Relaxed crystal structures

GeSiO4 (I-4), relaxed in PBEsol:
{"group": "I-4", "cell": {"a": 4.987, "c": 7.44}, "sites": [["Ge", "2a", 0, 0, 0], ["Si", "2c", 0, 0.5, 0.25], ["O", "8g", 0.1308, 0.2605, 0.1296]]}

InAsO4 (Cmcm), no spin, relaxed in r2SCAN:
{"group": "Cmcm", "cell": {"a": 5.587, "b": 8.202, "c": 6.862}, "sites": [["In", "4a", 0, 0, 0], ["As", "4c", 0, 0.3547, 0.25], ["O", "8f", 0, 0.2524, 0.0405], ["O", "8g", 0.2505, 0.4763, 0.25]]}

BAsS4 (I-4), relaxed in PBEsol:
{"group": "I-4", "cell": {"a": 5.407, "c": 8.194}, "sites": [["B", "2a", 0, 0, 0], ["As", "2c", 0, 0.5, 0.25], ["S", "8g", 0.2168, 0.2193, 0.1135]]}

LiBCl4 (I-4), relaxed in r2SCAN:
{"group": "I-4", "cell": {"a": 5.625, "c": 8.865}, "sites": [["B", "2a", 0, 0, 0], ["Li", "2c", 0, 0.5, 0.25], ["Cl", "8g", 0.201, 0.1843, 0.1189]]}

LiBCl4 (I-4), relaxed in PBEsol:
{"group": "I-4", "cell": {"a": 5.646, "c": 8.717}, "sites": [["B", "2a", 0, 0, 0], ["Li", "2c", 0, 0.5, 0.25], ["Cl", "8g", 0.2002, 0.1829, 0.1205]]}

AgBCl4 (I-4), relaxed in PBEsol:
{"group": "I-4", "cell": {"a": 5.666, "c": 9.128}, "sites": [["B", "2a", 0, 0, 0], ["Ag", "2c", 0, 0.5, 0.25], ["Cl", "8g", 0.2125, 0.167, 0.1148]]}

NaBCl4 (I-4), relaxed in r2SCAN:
{"group": "I-4", "cell": {"a": 6.915, "c": 6.304}, "sites": [["B", "2a", 0, 0, 0], ["Na", "2c", 0, 0.5, 0.25], ["Cl", "8g", 0.171, 0.1397, 0.1687]]}
